Relaxed structures from a DFT study of interstitial O at the coincidence interface of Si-terminated CoSi2(111) with N-terminated WC-type TaN(0001)

They can include metastable forms and reference structures, such as a clean host or a free molecule. Learned potentials proposed many of the starting structures, and made any amorphous part.

A periodic cell (Co35N48OSi70Ta36), relaxed in r2SCAN with the first 45 atoms held:
190
Lattice="9.3964 3.255 0 -7.5171 6.51 0 -0.7754 0.2275 25.0582" pbc="T T T"
Ta 1.243 6.477 20.294
Ta -1.62 7.061 20.345
Ta -4.402 7.584 20.32
Ta 0.317 9.251 20.282
Ta 0.34 1.654 20.4
Ta -2.516 2.176 20.389
Ta 5.021 3.206 20.403
Ta 2.19 3.766 20.399
Ta -0.641 4.386 20.411
Ta -3.502 4.877 20.402
Ta -6.312 5.417 20.385
Ta 4.037 5.917 20.4
N -1.221 1.073 21.616
N 5.325 4.849 21.649
N 1.466 8.096 21.562
N -2.223 3.815 21.657
N -5.101 4.271 21.656
N -0.349 6.086 21.668
N -5.903 7.038 21.727
N -1.121 8.677 21.718
N 3.455 2.626 21.77
N 0.604 3.313 21.799
N 2.375 5.402 21.755
N -3.159 6.54 21.75
Si 0.085 7.573 22.545
Si -4.241 7.507 22.83
Si 1.646 4.193 22.98
Si -0.588 0.895 23.198
Si -2.207 4.074 23.346
Si 5.314 4.475 23.313
Si 3.679 7.435 23.266
Co -2.213 6.383 23.612
Co -6.064 6.495 23.664
Co 6.92 2.899 23.793
Co 3.489 3.047 23.754
Co 1.75 6.306 23.801
Co -0.223 3.015 23.899
Co -4.011 3.235 24.411
Si -0.274 5.268 24.539
Si -4.089 5.486 24.519
Si 1.522 8.485 24.531
Si -2.158 1.924 24.7
Si 1.625 2.029 24.684
Si 3.479 5.184 24.723
Si -2.314 8.387 24.719
Si -1.371 6.009 0.978
Si 2.36 6.029 1.028
Si -5.198 6.05 0.987
Si 0.425 9.234 1.043
Si 0.489 2.756 1.103
Si 4.218 2.773 1.087
Si 6.103 5.903 1.45
Co -3.276 4.891 1.69
Co 0.478 4.939 1.768
Co 2.343 8.2 1.755
Co -1.375 1.61 1.895
Co 2.369 1.653 1.86
Co 4.187 4.903 1.918
Co -1.449 8.138 1.861
Si 0.509 0.563 2.64
Si -1.367 3.838 2.606
Si 2.316 3.819 2.634
Si -3.301 7.038 2.617
Si 0.475 7.096 2.554
Si 4.2 7.124 2.605
Si 6.103 3.762 2.678
Si 2.363 1.635 4.149
Si -3.258 4.876 4.077
Si 0.495 4.89 4.095
Si 2.381 8.17 4.095
Si -1.392 1.605 4.182
Si 4.227 4.885 4.189
Si -1.423 8.138 4.154
Co 0.507 7.074 4.818
Co -1.364 3.78 4.886
Co 2.353 3.792 4.929
Co 6.098 3.796 4.949
Co -3.308 7.032 4.909
Co 4.263 7.079 4.886
Co 0.504 0.553 4.95
Si -1.368 5.98 5.549
Si 2.362 5.986 5.608
Si 0.484 9.224 5.632
Si 0.513 2.7 5.735
Si 4.231 2.708 5.703
Si -5.168 5.959 5.735
Si 6.138 5.966 5.681
Si -1.319 3.727 7.141
Si 0.501 7.091 7.091
Si 0.515 0.535 7.229
Si 2.396 3.768 7.196
Si 6.099 3.798 7.219
Si 4.236 7.009 7.153
Si -3.326 7.104 7.175
Co -1.383 5.997 7.82
Co 2.38 5.97 7.896
Co 0.479 9.226 7.914
Co -3.232 2.71 8.035
Co 4.219 2.684 8.069
Co 0.549 2.702 8.173
Si -3.2 4.915 8.21
Co -5.208 5.887 8.157
Si 0.493 4.94 8.441
Si 4.234 4.882 8.724
Si -1.407 8.115 8.725
Si -1.335 1.573 8.767
Si 2.245 8.058 8.79
Si 2.437 1.558 8.907
Co -4.082 4.217 10.034
Si -1.272 5.878 10.031
Si 0.379 9.201 10.098
Si 2.293 5.882 10.183
Si 6.331 5.603 10.294
Si 0.586 2.253 10.404
Si 4.299 2.672 10.368
Si -5.562 5.959 10.397
Co 0.531 4.479 10.581
O -2.723 5.381 10.814
Co 4.288 5.014 10.977
Co -1.248 8.007 11.069
Co -1.356 1.373 11.206
Co 1.824 7.923 11.206
Co 2.508 1.429 11.463
Si -3.102 6.811 11.637
Si 3.91 7.148 11.7
Si 0.26 6.348 11.754
Si 6.056 3.694 11.981
Si 2.455 4.039 12.032
Si -0.794 3.471 12.132
Si -7.427 6.571 12.33
N 3.244 2.773 13.129
N 5.313 4.804 13.149
N -1.267 8.78 13.096
N -1.206 1.052 13.169
N -2.105 3.795 13.24
N -6.032 7.088 13.19
N 1.594 8.245 13.187
N 0.496 3.274 13.345
N -5.05 4.314 13.28
N 2.432 5.341 13.284
N -0.306 6.005 13.328
N -3.154 6.493 13.287
Ta -2.533 2.162 14.517
Ta 4.925 3.228 14.514
Ta -3.447 4.86 14.512
Ta 4.057 5.919 14.532
Ta -1.597 7.101 14.527
Ta -4.451 7.607 14.513
Ta 0.272 9.223 14.538
Ta 0.282 1.652 14.621
Ta 2.108 3.786 14.636
Ta -6.252 5.414 14.585
Ta 1.266 6.541 14.559
Ta -0.655 4.399 14.654
N -1.289 1.095 16.034
N 3.405 2.703 16.031
N -2.224 3.792 16.037
N -5.024 4.319 16.018
N 5.296 4.868 16.01
N 2.49 5.422 16.045
N -0.329 6.007 16.04
N -3.163 6.509 15.994
N -5.971 7.058 16.039
N 1.553 8.147 16.023
N -1.292 8.692 16.005
N 0.582 3.261 16.095
Ta 1.235 6.514 17.449
Ta -1.598 7.058 17.442
Ta -4.409 7.589 17.446
Ta 0.287 9.23 17.435
Ta 0.286 1.63 17.49
Ta -2.535 2.173 17.466
Ta 4.985 3.255 17.454
Ta 2.17 3.795 17.493
Ta -0.661 4.348 17.5
Ta -3.473 4.877 17.461
Ta -6.281 5.42 17.46
Ta 4.054 5.959 17.468
N 1.549 8.137 18.849
N -1.266 1.107 18.888
N 3.436 2.707 18.901
N 0.606 3.269 18.93
N -2.223 3.808 18.924
N -5.045 4.327 18.911
N 5.307 4.865 18.914
N 2.492 5.407 18.894
N -0.346 5.982 18.878
N -3.162 6.497 18.881
N -5.978 7.045 18.899
N -1.275 8.679 18.867

A periodic cell (Co35N48Si70Ta36), relaxed in r2SCAN with the first 45 atoms held:
189
Lattice="9.3964 3.255 0 -7.5171 6.51 0 -0.7754 0.2275 25.0582" pbc="T T T"
Ta 1.243 6.477 20.294
Ta -1.62 7.061 20.345
Ta -4.402 7.584 20.32
Ta 0.317 9.251 20.282
Ta 0.34 1.654 20.4
Ta -2.516 2.176 20.389
Ta 5.021 3.206 20.403
Ta 2.19 3.766 20.399
Ta -0.641 4.386 20.411
Ta -3.502 4.877 20.402
Ta -6.312 5.417 20.385
Ta 4.037 5.917 20.4
N -1.221 1.073 21.616
N 5.325 4.849 21.649
N 1.466 8.096 21.562
N -2.223 3.815 21.657
N -5.101 4.271 21.656
N -0.349 6.086 21.668
N -5.903 7.038 21.727
N -1.121 8.677 21.718
N 3.455 2.626 21.77
N 0.604 3.313 21.799
N 2.375 5.402 21.755
N -3.159 6.54 21.75
Si 0.085 7.573 22.545
Si -4.241 7.507 22.83
Si 1.646 4.193 22.98
Si -0.588 0.895 23.198
Si -2.207 4.074 23.346
Si 5.314 4.475 23.313
Si 3.679 7.435 23.266
Co -2.213 6.383 23.612
Co -6.064 6.495 23.664
Co 6.92 2.899 23.793
Co 3.489 3.047 23.754
Co 1.75 6.306 23.801
Co -0.223 3.015 23.899
Co -4.011 3.235 24.411
Si -0.274 5.268 24.539
Si -4.089 5.486 24.519
Si 1.522 8.485 24.531
Si -2.158 1.924 24.7
Si 1.625 2.029 24.684
Si 3.479 5.184 24.723
Si -2.314 8.387 24.719
Si -1.37 6.021 0.985
Si 2.358 6.04 1.034
Si -5.199 6.06 0.992
Si 0.426 9.244 1.047
Si 0.485 2.769 1.108
Si 4.218 2.784 1.094
Si 6.096 5.917 1.456
Co -3.276 4.906 1.697
Co 0.475 4.952 1.78
Co 2.343 8.212 1.767
Co -1.381 1.622 1.905
Co 2.365 1.666 1.867
Co 4.182 4.914 1.935
Co -1.445 8.157 1.871
Si -1.37 3.849 2.626
Si -3.302 7.058 2.622
Si 0.475 7.11 2.582
Si 4.199 7.138 2.629
Si 0.505 0.581 2.661
Si 2.311 3.832 2.656
Si 6.099 3.782 2.708
Si -3.267 4.908 4.085
Si 0.49 4.913 4.112
Si 2.38 8.198 4.114
Si -1.397 1.626 4.202
Si 2.352 1.667 4.165
Si 4.221 4.917 4.216
Si -1.411 8.181 4.17
Co -1.383 3.797 4.91
Co -3.304 7.075 4.908
Co 0.514 7.101 4.855
Co 4.263 7.118 4.919
Co 0.498 0.579 4.981
Co 2.341 3.82 4.959
Co 6.094 3.836 4.998
Si -1.375 6.007 5.518
Si -3.275 2.745 5.744
Si 4.225 2.745 5.741
Si 2.377 6.015 5.66
Si 0.478 9.259 5.684
Si 0.497 2.728 5.769
Si -5.166 6.005 5.762
Si 0.565 7.138 7.136
Si -1.347 3.751 7.178
Si 2.391 3.8 7.236
Si 4.238 7.077 7.194
Si -3.314 7.158 7.174
Si 0.492 0.577 7.275
Si 6.094 3.847 7.29
Co -1.343 6.058 7.74
Co 2.438 5.987 7.969
Co 0.478 9.259 7.984
Co 4.212 2.733 8.122
Co -3.284 2.777 8.143
Co 0.51 2.74 8.211
Co -5.17 5.973 8.172
Si -3.152 4.991 8.262
Si 0.485 5.004 8.434
Si -1.415 8.106 8.752
Si 2.283 8.094 8.829
Si -1.417 1.607 8.865
Si 2.408 1.622 8.915
Si 4.25 4.88 8.922
Si -1.473 5.75 10.052
Si 0.36 9.139 10.195
Co -3.61 4.814 10.3
Si 2.331 5.846 10.252
Si 0.537 2.256 10.427
Si 4.225 2.646 10.421
Si 6.169 5.842 10.441
Si -5.502 6.017 10.421
Co 0.47 4.502 10.546
Co -1.382 7.945 11.056
Co -1.434 1.398 11.207
Co 1.972 7.902 11.185
Co 4.211 4.924 11.316
Co 2.463 1.511 11.53
Si -3.22 6.615 11.552
Si 4.194 7.167 11.621
Si 0.211 6.396 11.678
Si 6.055 3.64 11.969
Si -0.902 3.492 12.052
Si 2.033 3.872 12.145
Si -7.455 6.581 12.295
N 5.296 4.777 13.143
N -1.287 8.757 13.091
N -1.217 1.053 13.178
N 3.194 2.726 13.165
N -2.116 3.799 13.249
N 2.432 5.276 13.25
N -3.161 6.476 13.249
N -6.06 7.089 13.185
N 1.6 8.244 13.162
N 0.531 3.285 13.264
N -5.03 4.298 13.276
N -0.298 6.01 13.281
Ta -2.53 2.155 14.514
Ta 4.917 3.214 14.515
Ta -3.45 4.855 14.514
Ta 4.05 5.904 14.515
Ta 1.272 6.54 14.518
Ta -1.6 7.086 14.5
Ta -4.452 7.59 14.502
Ta 0.271 9.214 14.525
Ta 0.279 1.653 14.61
Ta -0.646 4.397 14.623
Ta -6.254 5.406 14.563
Ta 2.122 3.778 14.673
N -1.29 1.089 16.023
N 3.408 2.692 16.038
N -2.218 3.788 16.029
N -5.025 4.312 16.008
N 5.294 4.861 16.002
N 2.494 5.424 16.038
N -0.327 5.999 16.016
N -3.161 6.503 15.986
N -5.978 7.052 16.028
N 1.553 8.139 16.006
N -1.293 8.683 15.992
N 0.58 3.259 16.091
Ta 1.233 6.51 17.438
Ta -1.597 7.053 17.431
Ta -4.41 7.582 17.444
Ta 0.287 9.224 17.427
Ta 0.284 1.626 17.484
Ta -2.535 2.169 17.461
Ta 4.987 3.249 17.453
Ta 2.169 3.792 17.499
Ta -0.661 4.345 17.491
Ta -3.473 4.873 17.456
Ta -6.282 5.416 17.452
Ta 4.055 5.957 17.462
N 1.549 8.134 18.844
N -1.266 1.104 18.884
N 3.437 2.704 18.9
N 0.604 3.267 18.929
N -2.222 3.807 18.921
N -5.045 4.326 18.908
N 5.307 4.864 18.911
N 2.491 5.407 18.891
N -0.345 5.98 18.872
N -3.161 6.495 18.878
N -5.979 7.042 18.896
N -1.274 8.675 18.864

A slab (Co35N48OSi70Ta36), relaxed in r2SCAN with the first 45 atoms held:
190
Lattice="9.3964 3.255 0 -7.5171 6.51 0 0 0 36.38" pbc="T T F"
Ta 7.834 2.741 13.385
Ta 1.243 6.477 13.397
Ta -1.62 7.061 13.447
Ta -4.402 7.584 13.423
Ta 0.34 1.654 13.502
Ta 5.021 3.206 13.506
Ta 2.19 3.766 13.502
Ta -0.641 4.386 13.514
Ta -3.502 4.877 13.504
Ta 6.88 5.431 13.491
Ta 4.037 5.917 13.502
Ta 3.084 8.672 13.487
N -1.221 1.073 14.719
N 1.466 8.096 14.665
N -2.223 3.815 14.759
N 5.325 4.849 14.752
N -0.349 6.086 14.77
N -5.903 7.038 14.83
N 4.295 7.526 14.759
N -1.121 8.677 14.821
N 3.455 2.626 14.873
N 0.604 3.313 14.901
N 2.375 5.402 14.858
N -3.159 6.54 14.853
Si 0.085 7.573 15.648
Si -4.241 7.507 15.932
Si 1.646 4.193 16.083
Si -0.588 0.895 16.301
Si -2.207 4.074 16.448
Si 5.314 4.475 16.415
Si 3.679 7.435 16.369
Co -2.213 6.383 16.715
Co -6.064 6.495 16.767
Co 6.92 2.899 16.895
Co 3.489 3.047 16.857
Co 1.75 6.306 16.904
Co -0.223 3.015 17.001
Co 5.385 6.49 17.513
Si -0.274 5.268 17.642
Si -4.089 5.486 17.621
Si 1.522 8.485 17.634
Si -2.158 1.924 17.802
Si 5.203 1.877 17.822
Si 1.625 2.029 17.787
Si 3.479 5.184 17.825
N 1.542 0.548 6.513
N 6.242 2.172 6.504
N 3.427 2.716 6.516
N 0.609 3.262 6.521
N -2.211 3.803 6.524
N 8.124 4.349 6.513
N 5.307 4.887 6.523
N 2.492 5.427 6.514
N -0.333 5.969 6.507
N -3.156 6.511 6.512
N 4.364 7.598 6.52
N 1.545 8.142 6.5
Ta 3.112 1.078 7.578
Ta 0.295 1.626 7.587
Ta 7.812 2.709 7.565
Ta 4.995 3.249 7.584
Ta 2.177 3.793 7.588
Ta -0.644 4.336 7.591
Ta -3.465 4.875 7.592
Ta 6.874 5.423 7.594
Ta 4.058 5.961 7.593
Ta 1.237 6.503 7.567
Ta -1.587 7.045 7.571
Ta 3.113 8.674 7.578
N 1.546 0.539 9.144
N 6.243 2.166 9.133
N 3.429 2.708 9.148
N 8.127 4.347 9.145
N 2.493 5.414 9.145
N -0.334 5.957 9.137
N -3.154 6.499 9.143
N 1.551 8.132 9.128
N 0.609 3.253 9.155
N -2.212 3.794 9.158
N 5.308 4.878 9.156
N 4.368 7.585 9.152
Ta 7.815 2.714 10.536
Ta 1.236 6.502 10.54
Ta -1.587 7.046 10.549
Ta 3.113 1.078 10.553
Ta 0.297 1.63 10.57
Ta 4.996 3.251 10.568
Ta 2.177 3.79 10.571
Ta -0.647 4.337 10.576
Ta -3.468 4.873 10.576
Ta 6.873 5.427 10.578
Ta 4.056 5.958 10.578
Ta 3.114 8.674 10.558
N 1.54 0.534 12.001
N -1.255 1.105 11.991
N 6.249 2.165 11.976
N 3.439 2.707 12.006
N 0.612 3.267 12.024
N -2.214 3.808 12.03
N 5.311 4.867 12.024
N 2.49 5.401 11.996
N -0.342 5.971 11.979
N -3.158 6.495 11.992
N 4.35 7.582 12.02
N 1.55 8.13 11.952
Si -2.168 6.25 19.149
Si 3.427 3.009 19.249
Si 7.142 2.966 19.209
Si -5.998 6.287 19.152
Si 1.558 6.269 19.192
Si -0.306 3.003 19.266
Si 5.275 6.142 19.614
Co -4.084 5.126 19.86
Co 1.535 8.438 19.932
Co 1.573 1.893 20.032
Co 5.275 1.87 20.038
Co -0.325 5.183 19.956
Co 3.374 5.133 20.097
Co 7.21 5.122 20.058
Si -0.299 0.81 20.794
Si -2.176 4.086 20.782
Si 1.505 4.056 20.817
Si -4.099 7.281 20.791
Si -0.329 7.334 20.773
Si 3.385 7.359 20.784
Si 5.298 4.005 20.852
Si 1.548 1.889 22.337
Si 5.298 1.878 22.341
Si -4.091 5.143 22.256
Si -0.334 5.156 22.299
Si 1.541 8.412 22.285
Si 3.408 5.141 22.38
Si 7.179 5.135 22.361
Co -0.336 0.799 23.087
Co -2.218 4.066 23.067
Co 1.525 4.059 23.11
Co 5.289 4.051 23.124
Co -4.095 7.288 23.076
Co -0.323 7.318 23.066
Co 3.426 7.338 23.071
Si 7.181 2.966 23.845
Si -2.206 6.228 23.825
Si 1.548 6.239 23.841
Si 5.299 6.237 23.837
Si -0.348 2.97 23.857
Si 3.407 2.953 23.865
Si -5.978 6.233 23.857
Si -0.339 0.803 25.391
Si -2.21 4.042 25.383
Si 5.284 4.041 25.415
Si 1.538 4.054 25.405
Si -4.093 7.308 25.38
Si -0.329 7.31 25.374
Si 3.421 7.329 25.384
Co 7.18 2.964 26.14
Co -2.209 6.218 26.122
Co 1.548 6.231 26.142
Co 5.296 6.22 26.139
Co 3.396 2.95 26.176
Co -0.33 2.96 26.162
Co -5.972 6.25 26.165
Si 5.299 1.869 26.911
Si -4.088 5.138 26.899
Si -0.326 5.133 26.921
Si 3.422 5.132 26.928
Si 7.18 5.131 26.926
Si 1.549 8.401 26.923
Si 1.527 1.887 27.02
Si 7.173 2.961 28.431
Si -2.184 6.206 28.412
Si 1.548 6.236 28.439
Si 5.297 6.219 28.444
Si 3.42 2.943 28.459
Si -0.315 2.956 28.471
Si -5.963 6.235 28.451
Co 5.295 1.858 29.193
Co -0.333 5.137 29.21
Co 3.431 5.113 29.216
Co 7.175 5.145 29.213
Co -4.088 5.153 29.177
Co 1.563 8.401 29.208
Co 1.512 1.892 29.412
Si -2.23 4.061 29.849
Si 3.431 7.291 29.849
Si -0.432 0.758 29.87
Si 5.319 4.035 29.858
Si 1.538 4.143 29.872
Si -0.325 7.316 29.867
Si -3.984 7.24 30.024
O 2.436 1.354 31.019

A slab (Co35N48OSi70Ta36), relaxed in r2SCAN with the first 45 atoms held:
190
Lattice="9.3964 3.255 0 -7.5171 6.51 0 0 0 36.38" pbc="T T F"
Ta 7.834 2.741 13.385
Ta 1.243 6.477 13.397
Ta -1.62 7.061 13.447
Ta -4.402 7.584 13.423
Ta 0.34 1.654 13.502
Ta 5.021 3.206 13.506
Ta 2.19 3.766 13.502
Ta -0.641 4.386 13.514
Ta -3.502 4.877 13.504
Ta 6.88 5.431 13.491
Ta 4.037 5.917 13.502
Ta 3.084 8.672 13.487
N -1.221 1.073 14.719
N 1.466 8.096 14.665
N -2.223 3.815 14.759
N 5.325 4.849 14.752
N -0.349 6.086 14.77
N -5.903 7.038 14.83
N 4.295 7.526 14.759
N -1.121 8.677 14.821
N 3.455 2.626 14.873
N 0.604 3.313 14.901
N 2.375 5.402 14.858
N -3.159 6.54 14.853
Si 0.085 7.573 15.648
Si -4.241 7.507 15.932
Si 1.646 4.193 16.083
Si -0.588 0.895 16.301
Si -2.207 4.074 16.448
Si 5.314 4.475 16.415
Si 3.679 7.435 16.369
Co -2.213 6.383 16.715
Co -6.064 6.495 16.767
Co 6.92 2.899 16.895
Co 3.489 3.047 16.857
Co 1.75 6.306 16.904
Co -0.223 3.015 17.001
Co 5.385 6.49 17.513
Si -0.274 5.268 17.642
Si -4.089 5.486 17.621
Si 1.522 8.485 17.634
Si -2.158 1.924 17.802
Si 5.203 1.877 17.822
Si 1.625 2.029 17.787
Si 3.479 5.184 17.825
N 1.542 0.548 6.513
N 6.242 2.172 6.504
N 3.427 2.716 6.516
N 0.609 3.262 6.521
N -2.211 3.803 6.524
N 8.124 4.349 6.513
N 5.307 4.887 6.523
N 2.492 5.427 6.514
N -0.333 5.969 6.507
N -3.156 6.51 6.512
N 4.364 7.598 6.52
N 1.545 8.142 6.5
Ta 3.112 1.078 7.578
Ta 0.295 1.626 7.587
Ta 7.812 2.709 7.565
Ta 4.995 3.249 7.584
Ta 2.177 3.792 7.588
Ta -0.644 4.336 7.591
Ta -3.465 4.875 7.592
Ta 6.874 5.423 7.594
Ta 4.058 5.961 7.593
Ta 1.237 6.503 7.567
Ta -1.587 7.045 7.571
Ta 3.113 8.674 7.578
N 1.546 0.539 9.144
N 6.243 2.166 9.133
N 3.429 2.708 9.148
N 8.127 4.347 9.145
N 2.493 5.413 9.145
N -0.334 5.957 9.137
N -3.154 6.499 9.143
N 1.551 8.132 9.128
N 0.609 3.253 9.154
N -2.212 3.794 9.157
N 5.308 4.878 9.156
N 4.368 7.585 9.152
Ta 7.815 2.714 10.536
Ta 1.236 6.502 10.54
Ta -1.587 7.046 10.549
Ta 3.113 1.078 10.553
Ta 0.297 1.63 10.57
Ta 4.996 3.251 10.568
Ta 2.177 3.79 10.571
Ta -0.647 4.336 10.576
Ta -3.468 4.873 10.576
Ta 6.873 5.427 10.578
Ta 4.056 5.958 10.577
Ta 3.114 8.674 10.558
N 1.54 0.534 12.001
N -1.255 1.105 11.991
N 6.249 2.165 11.976
N 3.439 2.707 12.006
N 0.612 3.267 12.024
N -2.214 3.808 12.03
N 5.311 4.867 12.024
N 2.49 5.401 11.996
N -0.342 5.971 11.979
N -3.158 6.495 11.992
N 4.35 7.582 12.02
N 1.55 8.13 11.952
Si -2.17 6.252 19.15
Si 7.144 2.967 19.211
Si -6 6.287 19.152
Si 1.559 6.267 19.194
Si -0.306 3.005 19.27
Si 3.43 3.008 19.252
Si 5.277 6.143 19.614
Co -4.089 5.128 19.856
Co 1.536 8.434 19.931
Co 1.574 1.892 20.027
Co 5.281 1.871 20.042
Co -0.327 5.187 19.954
Co 3.377 5.132 20.096
Co 7.21 5.124 20.056
Si -0.299 0.808 20.785
Si -2.179 4.091 20.776
Si 1.504 4.059 20.809
Si -4.098 7.281 20.783
Si -0.327 7.334 20.782
Si 3.383 7.356 20.785
Si 5.301 4.008 20.856
Si 1.548 1.89 22.333
Si 5.306 1.882 22.349
Si -4.099 5.146 22.252
Si -0.333 5.16 22.299
Si 1.539 8.411 22.286
Si 3.413 5.139 22.381
Si 7.179 5.142 22.362
Co -0.333 0.801 23.074
Co -2.229 4.077 23.054
Co 1.529 4.057 23.096
Co 5.3 4.055 23.132
Co -4.094 7.293 23.07
Co -0.32 7.319 23.085
Co 3.423 7.333 23.071
Si -0.363 2.983 23.846
Si -2.2 6.227 23.839
Si 3.417 2.96 23.866
Si 7.189 2.969 23.869
Si -5.977 6.227 23.853
Si 1.551 6.233 23.863
Si 5.301 6.243 23.852
Si -0.343 0.788 25.357
Si -2.229 4.066 25.373
Si 1.555 4.066 25.373
Si 5.31 4.055 25.431
Si -4.056 7.289 25.354
Si -0.322 7.311 25.401
Si 3.417 7.317 25.389
Co -0.402 3.004 26.085
Co -2.212 6.24 26.148
Co 3.421 2.969 26.182
Co 7.195 2.968 26.177
Co -5.984 6.236 26.163
Co 1.55 6.218 26.172
Co 5.287 6.235 26.158
Si 1.71 1.79 26.871
Si -4.091 5.142 26.939
Si 5.316 1.888 26.965
Si 3.425 5.139 26.966
Si 7.132 5.139 26.975
Si -0.354 5.182 26.976
Si 1.55 8.388 26.966
O 0.475 2.507 27.759
Si 3.473 2.954 28.5
Si 7.206 2.973 28.48
Si -5.948 6.202 28.481
Si -2.197 6.219 28.463
Si 1.551 6.208 28.476
Si 5.317 6.216 28.472
Si -0.349 2.978 29.173
Co -4.092 5.139 29.231
Co 5.334 1.865 29.264
Co 3.451 5.133 29.264
Co 7.17 5.125 29.301
Co -0.324 5.158 29.303
Co 1.571 8.375 29.261
Co 1.639 1.833 29.351
Si 5.307 4.022 29.927
Si -4.044 7.291 29.945
Si -0.311 7.33 29.929
Si 3.441 7.295 29.896
Si -0.366 0.691 30.019
Si -2.297 4.109 29.965
Si 1.625 4.132 30.023

A slab (Co35N48OSi70Ta36), relaxed in r2SCAN with the first 45 atoms held:
190
Lattice="9.3964 3.255 0 -7.5171 6.51 0 0 0 36.38" pbc="T T F"
Ta 7.834 2.741 13.385
Ta 1.243 6.477 13.397
Ta -1.62 7.061 13.447
Ta -4.402 7.584 13.423
Ta 0.34 1.654 13.502
Ta 5.021 3.206 13.506
Ta 2.19 3.766 13.502
Ta -0.641 4.386 13.514
Ta -3.502 4.877 13.504
Ta 6.88 5.431 13.491
Ta 4.037 5.917 13.502
Ta 3.084 8.672 13.487
N -1.221 1.073 14.719
N 1.466 8.096 14.665
N -2.223 3.815 14.759
N 5.325 4.849 14.752
N -0.349 6.086 14.77
N -5.903 7.038 14.83
N 4.295 7.526 14.759
N -1.121 8.677 14.821
N 3.455 2.626 14.873
N 0.604 3.313 14.901
N 2.375 5.402 14.858
N -3.159 6.54 14.853
Si 0.085 7.573 15.648
Si -4.241 7.507 15.932
Si 1.646 4.193 16.083
Si -0.588 0.895 16.301
Si -2.207 4.074 16.448
Si 5.314 4.475 16.415
Si 3.679 7.435 16.369
Co -2.213 6.383 16.715
Co -6.064 6.495 16.767
Co 6.92 2.899 16.895
Co 3.489 3.047 16.857
Co 1.75 6.306 16.904
Co -0.223 3.015 17.001
Co 5.385 6.49 17.513
Si -0.274 5.268 17.642
Si -4.089 5.486 17.621
Si 1.522 8.485 17.634
Si -2.158 1.924 17.802
Si 5.203 1.877 17.822
Si 1.625 2.029 17.787
Si 3.479 5.184 17.825
N 1.62 5.12 4.187
Ta 2.131 3.788 5.48
Ta 1.186 6.492 5.464
N 3.518 2.674 6.315
N 1.595 8.227 6.296
N 0.592 3.26 6.375
N -0.346 5.945 6.363
N 1.522 0.602 6.533
N -1.261 8.619 6.524
N -1.231 1.083 6.595
N -2.139 3.825 6.641
N 5.147 4.888 6.625
O 2.386 5.4 6.578
N -3.124 6.535 6.592
N 4.247 7.494 6.62
Ta 3.112 1.14 7.566
Ta 4.993 3.201 7.593
Ta -3.512 4.856 7.639
Ta 6.824 5.416 7.643
Ta -1.516 6.959 7.635
Ta 3.077 8.719 7.581
Ta 0.327 9.175 7.55
Ta 0.292 1.742 7.654
Ta -0.56 4.365 7.671
Ta 3.923 5.92 7.803
N 1.551 0.562 9.136
N 3.51 2.643 9.148
N 1.573 8.237 9.125
N -1.257 8.668 9.127
N -1.287 1.117 9.174
N 0.523 3.241 9.191
N -2.24 3.785 9.198
N 5.299 4.895 9.195
N -0.411 5.92 9.174
N -3.157 6.474 9.17
N 4.371 7.568 9.191
N 2.566 5.436 9.261
Ta 1.241 6.511 10.441
Ta 7.823 2.723 10.533
Ta 2.187 3.788 10.476
Ta 0.292 1.638 10.585
Ta 5 3.236 10.574
Ta -0.661 4.333 10.593
Ta -3.474 4.873 10.606
Ta 6.868 5.424 10.608
Ta 4.058 5.958 10.642
Ta -1.588 7.037 10.563
Ta -4.396 7.589 10.551
Ta 3.108 8.69 10.562
N 1.548 8.125 11.939
N 1.539 0.537 12.011
N -1.252 1.106 12.004
N 3.436 2.709 11.995
N 0.621 3.269 12.021
N -2.215 3.809 12.049
N 2.475 5.395 11.986
N -0.332 5.976 11.976
N -3.156 6.498 12.004
N 4.343 7.59 12.045
N -1.264 8.673 11.985
N 5.311 4.857 12.051
Si -2.169 6.25 19.149
Si 3.427 3.009 19.249
Si 7.142 2.966 19.21
Si -6 6.287 19.152
Si 1.557 6.268 19.192
Si -0.306 3.003 19.266
Si 5.274 6.143 19.614
Co -4.086 5.127 19.862
Co 1.533 8.436 19.932
Co 1.572 1.892 20.031
Co 5.275 1.869 20.04
Co -0.326 5.184 19.956
Co 3.374 5.132 20.096
Co 7.209 5.123 20.057
Si -0.301 0.809 20.794
Si -2.177 4.088 20.782
Si 1.504 4.057 20.815
Si -4.1 7.28 20.789
Si -0.33 7.333 20.777
Si 3.383 7.357 20.782
Si 5.298 4.005 20.851
Si 1.546 1.888 22.336
Si 5.298 1.877 22.346
Si -4.094 5.141 22.258
Si -0.335 5.158 22.3
Si 1.539 8.41 22.286
Si 3.409 5.137 22.378
Si 7.179 5.137 22.36
Co -0.337 0.799 23.085
Co -2.22 4.069 23.065
Co 1.525 4.058 23.105
Co 5.293 4.051 23.122
Co -4.098 7.286 23.076
Co -0.325 7.319 23.074
Co 3.423 7.331 23.068
Si -0.351 2.972 23.847
Si -5.981 6.228 23.845
Si -2.208 6.228 23.835
Si 1.545 6.235 23.844
Si 5.298 6.236 23.838
Si 3.408 2.953 23.852
Si 7.182 2.968 23.854
Si -0.34 0.797 25.391
Si 5.299 4.047 25.413
Si -2.216 4.053 25.38
Si 1.539 4.05 25.402
Si -4.096 7.306 25.386
Si -0.334 7.308 25.384
Si 3.42 7.311 25.382
Co -0.341 2.965 26.147
Co -5.976 6.223 26.145
Co -2.213 6.222 26.137
Co 1.544 6.223 26.145
Co 5.3 6.223 26.143
Co 3.416 2.961 26.153
Co 7.182 2.961 26.154
Si 1.539 1.878 26.938
Si 5.301 1.877 26.935
Si -4.093 5.136 26.921
Si -0.336 5.134 26.929
Si 3.421 5.134 26.931
Si 7.18 5.133 26.929
Si 1.546 8.388 26.934
Si -0.339 2.965 28.45
Si -5.977 6.221 28.449
Si -2.216 6.22 28.444
Si 1.543 6.219 28.448
Si 5.299 6.22 28.45
Si 3.419 2.963 28.453
Si 7.18 2.963 28.454
Co 1.539 1.877 29.224
Co 5.3 1.875 29.222
Co -4.095 5.135 29.206
Co -0.337 5.135 29.216
Co 3.422 5.133 29.217
Co 7.178 5.133 29.215
Co 1.543 8.387 29.221
Si -0.34 0.793 29.876
Si -2.216 4.05 29.865
Si 1.542 4.049 29.874
Si 5.3 4.046 29.873
Si -4.097 7.302 29.872
Si -0.337 7.303 29.874
Si 3.423 7.303 29.868
